Relaxed structures: Pm-3m Mg3NF3(100) on Pnma YF3(010)

3 cells of Mg3NF3(100) on 2 of YF3(010), with [010] along [001]; the film is strained by +3.8% and +1.6% in the plane and −1.1% along its normal. The learned potential PET-MAD placed the film on the substrate, for up to three pairs of terminations. DFT then relaxed up to 6 Å on each side of the interface, with the rest of the substrate held and the rest of the film rigid, and the same atoms of each slab alone.

The interface (117 F, 45 Mg, 15 N and 24 Y atoms), relaxed in r2SCAN+rVV10:
201
Lattice="4.3396 0 0 0 12.7395 0 0 0 53.76" pbc="T T F"
F 3.741 1.006 6.594
F 2.769 4.191 6.594
F 3.741 7.376 6.594
F 2.769 10.561 6.594
F 1.725 0.131 7.818
F 0.448 3.318 7.819
F 1.725 6.501 7.818
F 0.448 9.688 7.819
Y 2.512 2.375 7.863
Y 3.999 5.559 7.862
Y 2.512 8.745 7.863
Y 3.999 11.929 7.862
F 3.79 1.052 9.179
F 2.72 4.237 9.18
F 3.79 7.422 9.179
F 2.72 10.607 9.18
F 1.651 2.14 10.013
F 0.52 5.327 10.013
F 1.651 8.51 10.013
F 0.52 11.697 10.013
Y 0.273 0.836 11.305
F 3.97 3.051 11.314
Y 1.893 4.021 11.305
F 2.541 6.234 11.315
Y 0.273 7.206 11.305
F 3.97 9.421 11.314
Y 1.893 10.391 11.305
F 2.541 12.603 11.315
F 1.659 2.127 12.594
F 0.511 5.311 12.594
F 1.659 8.496 12.594
F 0.511 11.681 12.594
F 3.829 1.058 13.456
F 2.68 4.243 13.456
F 3.829 7.428 13.456
F 2.68 10.613 13.456
F 1.801 0.134 14.734
Y 2.441 2.351 14.734
F 0.369 3.319 14.734
Y 4.068 5.535 14.734
F 1.801 6.504 14.734
Y 2.441 8.72 14.734
F 0.369 9.689 14.734
Y 4.068 11.905 14.734
F 3.829 1.058 16.011
F 2.68 4.243 16.011
F 3.829 7.428 16.011
F 2.68 10.613 16.011
F 1.659 2.127 16.874
F 0.511 5.311 16.874
F 1.659 8.496 16.874
F 0.511 11.681 16.874
Y 0.272 0.834 18.151
F 3.97 3.051 18.151
Y 1.898 4.019 18.151
F 2.539 6.236 18.151
Y 0.272 7.204 18.151
F 3.97 9.42 18.151
Y 1.898 10.389 18.151
F 2.539 12.605 18.151
F 1.659 2.127 19.429
F 0.511 5.311 19.429
F 1.659 8.496 19.429
F 0.511 11.681 19.429
F 3.829 1.058 20.291
F 2.68 4.243 20.291
F 3.829 7.428 20.291
F 2.68 10.613 20.291
Y 2.465 2.373 21.541
F 0.391 3.344 21.529
F 1.804 0.121 21.56
Y 4.085 5.535 21.585
F 1.791 6.522 21.569
Y 2.435 8.717 21.585
F 0.363 9.67 21.572
Y 4.048 11.895 21.561
F 3.858 1.061 22.788
F 2.758 4.261 22.891
F 3.773 7.402 22.918
F 2.673 10.563 22.867
F 1.693 2.145 23.596
F 0.627 5.341 23.716
F 0.537 11.675 23.688
F 1.559 8.513 23.779
Y 0.303 0.896 24.869
F 2.685 12.453 24.902
F 4.09 3.045 24.98
Y 0.29 7.112 25.028
Y 1.773 10.408 25.034
Y 2.047 3.961 25.115
F 3.796 9.498 25.116
F 2.543 6.318 25.176
F 1.874 1.948 26.003
F 0.43 5.136 26.196
F 0.664 12.046 26.327
F 1.332 8.563 26.372
F 2.56 4.225 27.335
Mg 0.735 4.384 28.119
F 0.577 2.229 28.194
Mg 0.822 12.677 28.246
F 2.955 12.725 28.239
F 0.791 6.519 28.264
Mg 0.893 8.575 28.327
F 3.119 8.559 28.313
F 0.925 10.588 28.326
Mg 0.766 2.176 30.185
N 0.772 4.321 30.214
Mg 2.975 0.048 30.271
N 0.804 0.063 30.298
F 2.934 2.237 30.272
F 2.974 6.373 30.303
Mg 0.808 6.45 30.285
Mg 3.021 8.567 30.326
Mg 0.835 10.665 30.349
Mg 2.943 4.301 30.378
N 0.854 8.544 30.372
F 3.006 10.676 30.377
F 0.788 2.221 32.349
Mg 0.806 0.087 32.368
F 2.975 0.095 32.377
Mg 0.786 4.295 32.371
F 2.958 4.298 32.371
F 0.806 6.381 32.377
Mg 0.832 8.547 32.4
F 3.002 8.53 32.408
F 0.821 10.691 32.403
N 0.807 0.062 34.455
Mg 2.977 0.062 34.455
Mg 0.807 2.185 34.455
F 2.977 2.185 34.455
N 0.807 4.309 34.455
Mg 2.977 4.309 34.455
Mg 0.807 6.432 34.455
F 2.977 6.432 34.455
N 0.807 8.555 34.455
Mg 2.977 8.555 34.455
Mg 0.807 10.678 34.455
F 2.977 10.678 34.455
Mg 0.807 0.062 36.523
F 2.977 0.062 36.523
F 0.807 2.185 36.523
Mg 0.807 4.309 36.523
F 2.977 4.309 36.523
F 0.807 6.432 36.523
Mg 0.807 8.555 36.523
F 2.977 8.555 36.523
F 0.807 10.678 36.523
N 0.807 0.062 38.591
Mg 2.977 0.062 38.591
Mg 0.807 2.185 38.591
F 2.977 2.185 38.591
N 0.807 4.309 38.591
Mg 2.977 4.309 38.591
Mg 0.807 6.432 38.591
F 2.977 6.432 38.591
N 0.807 8.555 38.591
Mg 2.977 8.555 38.591
Mg 0.807 10.678 38.591
F 2.977 10.678 38.591
Mg 0.807 0.062 40.66
F 2.977 0.062 40.66
F 0.807 2.185 40.66
Mg 0.807 4.309 40.66
F 2.977 4.309 40.66
F 0.807 6.432 40.66
Mg 0.807 8.555 40.66
F 2.977 8.555 40.66
F 0.807 10.678 40.66
N 0.807 0.061 42.727
Mg 2.976 0.059 42.734
Mg 0.809 2.184 42.738
F 2.975 2.185 42.725
N 0.807 4.308 42.727
Mg 2.976 4.306 42.734
Mg 0.809 6.43 42.738
F 2.975 6.432 42.725
N 0.807 8.554 42.727
Mg 2.976 8.552 42.734
Mg 0.809 10.677 42.738
F 2.975 10.678 42.725
Mg 0.799 0.06 44.81
F 2.976 0.059 44.804
F 0.802 2.183 44.805
Mg 0.799 4.306 44.81
F 2.976 4.306 44.804
F 0.802 6.43 44.805
Mg 0.799 8.553 44.81
F 2.976 8.552 44.804
F 0.802 10.676 44.805
N 0.802 0.059 46.884
Mg 2.972 0.059 46.89
Mg 0.803 2.182 46.919
N 0.802 4.306 46.884
Mg 2.972 4.305 46.89
Mg 0.803 6.429 46.919
N 0.802 8.552 46.884
Mg 2.972 8.552 46.89
Mg 0.803 10.675 46.919
F 2.972 2.183 47.078
F 2.972 6.43 47.078
F 2.972 10.676 47.078

The strained slab of Pm-3m Mg3NF3(100) alone (45 F, 45 Mg and 15 N atoms), relaxed in r2SCAN+rVV10:
105
Lattice="4.3396 0 0 0 12.7395 0 0 0 32" pbc="T T F"
F 2.992 0.07 6.577
F 0.824 2.193 6.552
F 2.992 4.316 6.577
F 0.824 6.44 6.552
F 2.992 8.563 6.577
F 0.824 10.687 6.552
Mg 0.823 0.07 6.658
Mg 0.823 4.316 6.658
Mg 0.823 8.562 6.658
N 0.823 0.07 8.674
Mg 2.993 0.07 8.652
Mg 0.823 2.193 8.652
F 2.993 2.193 8.678
N 0.823 4.317 8.674
Mg 2.993 4.316 8.652
Mg 0.823 6.44 8.652
F 2.993 6.44 8.678
N 0.823 8.563 8.674
Mg 2.993 8.563 8.652
Mg 0.823 10.686 8.652
F 2.993 10.686 8.678
Mg 0.824 0.071 10.741
F 2.994 0.071 10.734
F 0.824 2.194 10.733
Mg 0.824 4.317 10.741
F 2.994 4.317 10.734
F 0.824 6.44 10.733
Mg 0.824 8.564 10.741
F 2.994 8.564 10.734
F 0.824 10.687 10.733
N 0.825 0.071 12.811
Mg 2.995 0.071 12.811
Mg 0.825 2.194 12.811
F 2.995 2.194 12.811
N 0.825 4.318 12.811
Mg 2.995 4.318 12.811
Mg 0.825 6.441 12.811
F 2.995 6.441 12.811
N 0.825 8.564 12.811
Mg 2.995 8.564 12.811
Mg 0.825 10.687 12.811
F 2.995 10.687 12.811
Mg 0.825 0.071 14.879
F 2.995 0.071 14.879
F 0.825 2.194 14.879
Mg 0.825 4.318 14.879
F 2.995 4.318 14.879
F 0.825 6.441 14.879
Mg 0.825 8.564 14.879
F 2.995 8.564 14.879
F 0.825 10.687 14.879
N 0.825 0.071 16.947
Mg 2.995 0.071 16.947
Mg 0.825 2.194 16.947
F 2.995 2.194 16.947
N 0.825 4.318 16.947
Mg 2.995 4.318 16.947
Mg 0.825 6.441 16.947
F 2.995 6.441 16.947
N 0.825 8.564 16.947
Mg 2.995 8.564 16.947
Mg 0.825 10.687 16.947
F 2.995 10.687 16.947
Mg 0.825 0.071 19.015
F 2.995 0.071 19.015
F 0.825 2.194 19.015
Mg 0.825 4.318 19.015
F 2.995 4.318 19.015
F 0.825 6.441 19.015
Mg 0.825 8.564 19.015
F 2.995 8.564 19.015
F 0.825 10.687 19.015
N 0.825 0.07 21.083
Mg 2.994 0.069 21.089
Mg 0.828 2.193 21.093
F 2.993 2.194 21.081
N 0.825 4.317 21.083
Mg 2.994 4.315 21.089
Mg 0.828 6.44 21.093
F 2.993 6.441 21.081
N 0.825 8.563 21.083
Mg 2.994 8.562 21.089
Mg 0.828 10.686 21.093
F 2.993 10.687 21.081
Mg 0.817 0.069 23.166
F 2.994 0.068 23.16
F 0.82 2.192 23.161
Mg 0.817 4.315 23.166
F 2.994 4.315 23.16
F 0.82 6.439 23.161
Mg 0.817 8.562 23.166
F 2.994 8.561 23.16
F 0.82 10.685 23.161
N 0.82 0.069 25.24
Mg 2.99 0.068 25.245
N 0.82 4.315 25.24
Mg 2.99 4.314 25.245
N 0.82 8.562 25.24
Mg 2.99 8.561 25.245
Mg 0.821 2.191 25.275
Mg 0.821 6.438 25.275
Mg 0.821 10.684 25.275
F 2.991 2.192 25.433
F 2.991 6.439 25.433
F 2.991 10.685 25.433

The interface (117 F, 45 Mg, 15 N and 24 Y atoms), relaxed in r2SCAN+rVV10:
201
Lattice="4.3396 0 0 0 12.7395 0 0 0 53.76" pbc="T T F"
F 3.741 1.006 6.64
F 2.769 4.191 6.64
F 3.741 7.376 6.64
F 2.769 10.561 6.64
F 1.725 0.131 7.864
Y 2.512 2.375 7.908
F 0.448 3.318 7.864
Y 3.999 5.559 7.907
F 1.725 6.501 7.864
Y 2.512 8.745 7.908
F 0.448 9.688 7.864
Y 3.999 11.929 7.907
F 3.79 1.052 9.224
F 2.72 4.237 9.226
F 3.79 7.422 9.224
F 2.72 10.607 9.226
F 1.651 2.14 10.059
F 0.52 5.327 10.059
F 1.651 8.51 10.059
F 0.52 11.697 10.059
Y 0.273 0.836 11.351
F 3.97 3.051 11.36
Y 1.893 4.021 11.351
F 2.541 6.234 11.36
Y 0.273 7.206 11.351
F 3.97 9.421 11.36
Y 1.893 10.391 11.351
F 2.541 12.603 11.36
F 1.659 2.127 12.639
F 0.511 5.311 12.639
F 1.659 8.496 12.639
F 0.511 11.681 12.639
F 3.829 1.058 13.502
F 2.68 4.243 13.502
F 3.829 7.428 13.502
F 2.68 10.613 13.502
F 1.801 0.134 14.779
Y 2.441 2.351 14.779
F 0.369 3.319 14.779
Y 4.068 5.535 14.779
F 1.801 6.504 14.779
Y 2.441 8.72 14.779
F 0.369 9.689 14.779
Y 4.068 11.905 14.779
F 3.829 1.058 16.057
F 2.68 4.243 16.057
F 3.829 7.428 16.057
F 2.68 10.613 16.057
F 1.659 2.127 16.919
F 0.511 5.311 16.919
F 1.659 8.496 16.919
F 0.511 11.681 16.919
Y 0.272 0.834 18.197
F 3.97 3.051 18.197
Y 1.898 4.019 18.197
F 2.539 6.236 18.197
Y 0.272 7.204 18.197
F 3.97 9.42 18.197
Y 1.898 10.389 18.197
F 2.539 12.605 18.197
F 1.659 2.127 19.474
F 0.511 5.311 19.474
F 1.659 8.496 19.474
F 0.511 11.681 19.474
F 3.829 1.058 20.337
F 2.68 4.243 20.337
F 3.829 7.428 20.337
F 2.68 10.613 20.337
F 1.823 0.117 21.609
Y 2.474 2.36 21.583
F 0.35 3.34 21.64
Y 4.032 5.583 21.649
F 1.754 6.514 21.591
Y 2.408 8.698 21.64
F 0.381 9.697 21.585
Y 4.079 11.894 21.586
F 3.881 1.024 22.853
F 2.584 4.284 22.863
F 2.775 10.564 22.93
F 3.673 7.439 23.001
F 1.686 2.097 23.678
F 0.61 11.654 23.735
F 0.387 5.375 23.783
F 1.477 8.555 23.753
F 3.889 2.939 24.861
Y 1.731 4.013 24.909
Y 0.425 0.812 24.955
Y 1.921 10.322 24.971
F 2.767 12.644 24.959
F 2.281 6.138 25.3
F 3.989 9.549 25.373
Y 4.255 7.204 25.51
F 0.115 5.055 26.225
F 1.798 8.368 26.205
F 1.593 2.274 26.278
F 1.015 11.78 26.331
N 3.939 7.338 27.969
F 1.795 5.179 28.148
Mg 3.902 5.047 28.166
Mg 1.765 7.373 28.167
Mg 1.644 2.905 28.338
N 3.811 2.96 28.402
F 1.639 9.48 28.421
Mg 3.837 9.504 28.358
Mg 1.569 11.586 28.394
F 1.596 0.868 28.504
Mg 3.744 0.889 28.535
N 3.711 11.551 28.455
F 3.877 5.226 30.314
F 1.714 7.268 30.255
Mg 3.889 7.252 30.322
Mg 3.815 3.078 30.433
F 3.827 9.309 30.39
F 3.782 0.901 30.532
F 1.644 3.069 30.456
F 1.582 11.512 30.502
Mg 3.756 11.515 30.481
F 1.636 0.914 32.536
Mg 3.808 0.914 32.522
Mg 1.646 3.038 32.497
N 3.816 3.059 32.505
F 1.659 5.178 32.473
Mg 3.829 5.167 32.488
Mg 1.667 7.275 32.463
N 3.836 7.269 32.454
F 1.648 9.37 32.483
Mg 3.819 9.382 32.491
Mg 1.628 11.519 32.521
N 3.797 11.501 32.526
F 3.815 0.909 34.572
F 1.645 3.032 34.572
Mg 3.815 3.032 34.572
F 3.815 5.155 34.572
F 1.645 7.279 34.572
Mg 3.815 7.279 34.572
F 3.815 9.402 34.572
F 1.645 11.525 34.572
Mg 3.815 11.525 34.572
F 1.645 0.909 36.64
Mg 3.815 0.909 36.64
Mg 1.645 3.032 36.64
N 3.815 3.032 36.64
F 1.645 5.155 36.64
Mg 3.815 5.155 36.64
Mg 1.645 7.279 36.64
N 3.815 7.279 36.64
F 1.645 9.402 36.64
Mg 3.815 9.402 36.64
Mg 1.645 11.525 36.64
N 3.815 11.525 36.64
F 3.815 0.909 38.708
F 1.645 3.032 38.708
Mg 3.815 3.032 38.708
F 3.815 5.155 38.708
F 1.645 7.279 38.708
Mg 3.815 7.279 38.708
F 3.815 9.402 38.708
F 1.645 11.525 38.708
Mg 3.815 11.525 38.708
F 1.645 0.909 40.777
Mg 3.815 0.909 40.777
Mg 1.645 3.032 40.777
N 3.815 3.032 40.777
F 1.645 5.155 40.777
Mg 3.815 5.155 40.777
Mg 1.645 7.279 40.777
N 3.815 7.279 40.777
F 1.645 9.402 40.777
Mg 3.815 9.402 40.777
Mg 1.645 11.525 40.777
N 3.815 11.525 40.777
F 3.811 0.908 42.848
F 1.641 3.032 42.846
Mg 3.815 3.031 42.846
F 3.811 5.154 42.848
F 1.641 7.279 42.846
Mg 3.815 7.277 42.846
F 3.811 9.401 42.848
F 1.641 11.525 42.846
Mg 3.815 11.524 42.846
F 1.643 0.908 44.9
Mg 3.805 0.906 44.94
Mg 1.641 3.028 44.936
N 3.811 3.03 44.911
F 1.643 5.154 44.9
Mg 3.805 5.153 44.94
Mg 1.641 7.275 44.936
N 3.811 7.276 44.911
F 1.643 9.401 44.9
Mg 3.805 9.399 44.94
Mg 1.641 11.521 44.936
N 3.811 11.523 44.911
Mg 3.81 3.029 46.938
Mg 3.81 7.275 46.938
Mg 3.81 11.522 46.938
F 3.807 0.908 47.021
F 1.64 3.029 46.995
F 3.807 5.154 47.021
F 1.64 7.276 46.995
F 3.807 9.401 47.021
F 1.64 11.522 46.995

The strained slab of Pm-3m Mg3NF3(100) alone (45 F, 45 Mg and 15 N atoms), relaxed in r2SCAN+rVV10:
105
Lattice="4.3396 0 0 0 12.7395 0 0 0 32" pbc="T T F"
F 1.59 0.969 6.58
F 1.59 5.215 6.58
F 1.59 9.461 6.58
Mg 3.759 0.969 6.731
Mg 3.759 5.215 6.731
Mg 3.759 9.462 6.731
Mg 1.589 3.092 6.76
N 3.759 3.092 6.757
Mg 1.59 7.338 6.76
N 3.76 7.338 6.757
Mg 1.59 11.585 6.76
N 3.759 11.585 6.757
F 3.759 0.969 8.827
F 1.591 3.093 8.83
Mg 3.759 3.092 8.832
F 3.76 5.215 8.827
F 1.591 7.338 8.83
Mg 3.76 7.339 8.832
F 3.76 9.462 8.827
F 1.591 11.584 8.83
Mg 3.76 11.585 8.832
F 1.591 0.97 10.907
Mg 3.761 0.97 10.906
Mg 1.591 3.093 10.91
N 3.761 3.093 10.907
F 1.591 5.216 10.904
Mg 3.761 5.216 10.906
Mg 1.592 7.339 10.91
N 3.762 7.339 10.907
F 1.592 9.463 10.904
Mg 3.761 9.463 10.906
Mg 1.592 11.585 10.91
N 3.761 11.586 10.907
F 3.763 0.971 12.982
F 1.593 3.094 12.982
Mg 3.763 3.094 12.982
F 3.763 5.217 12.982
F 1.593 7.34 12.982
Mg 3.763 7.34 12.982
F 3.763 9.463 12.982
F 1.593 11.587 12.982
Mg 3.763 11.587 12.982
F 1.593 0.971 15.05
Mg 3.763 0.971 15.05
Mg 1.593 3.094 15.05
N 3.763 3.094 15.05
F 1.593 5.217 15.05
Mg 3.763 5.217 15.05
Mg 1.593 7.34 15.05
N 3.763 7.34 15.05
F 1.593 9.463 15.05
Mg 3.763 9.463 15.05
Mg 1.593 11.587 15.05
N 3.763 11.587 15.05
F 3.763 0.971 17.118
F 1.593 3.094 17.118
Mg 3.763 3.094 17.118
F 3.763 5.217 17.118
F 1.593 7.34 17.118
Mg 3.763 7.34 17.118
F 3.763 9.463 17.118
F 1.593 11.587 17.118
Mg 3.763 11.587 17.118
F 1.593 0.971 19.186
Mg 3.763 0.971 19.186
Mg 1.593 3.094 19.186
N 3.763 3.094 19.186
F 1.593 5.217 19.186
Mg 3.763 5.217 19.186
Mg 1.593 7.34 19.186
N 3.763 7.34 19.186
F 1.593 9.463 19.186
Mg 3.763 9.463 19.186
Mg 1.593 11.587 19.186
N 3.763 11.587 19.186
F 3.759 0.97 21.258
F 1.589 3.094 21.256
Mg 3.763 3.092 21.256
F 3.759 5.216 21.258
F 1.589 7.34 21.256
Mg 3.763 7.339 21.256
F 3.759 9.463 21.258
F 1.589 11.587 21.256
Mg 3.763 11.585 21.256
F 1.59 0.969 23.31
Mg 1.588 3.09 23.346
N 3.759 3.092 23.32
F 1.59 5.216 23.31
Mg 1.588 7.337 23.346
N 3.759 7.338 23.32
F 1.59 9.462 23.31
Mg 1.588 11.583 23.346
N 3.759 11.585 23.32
Mg 3.753 0.968 23.35
Mg 3.753 5.215 23.35
Mg 3.753 9.461 23.35
Mg 3.757 3.091 25.348
Mg 3.757 7.337 25.348
Mg 3.757 11.584 25.348
F 3.755 0.97 25.43
F 1.587 3.091 25.405
F 3.755 5.216 25.43
F 1.587 7.338 25.405
F 3.755 9.463 25.43
F 1.587 11.584 25.405
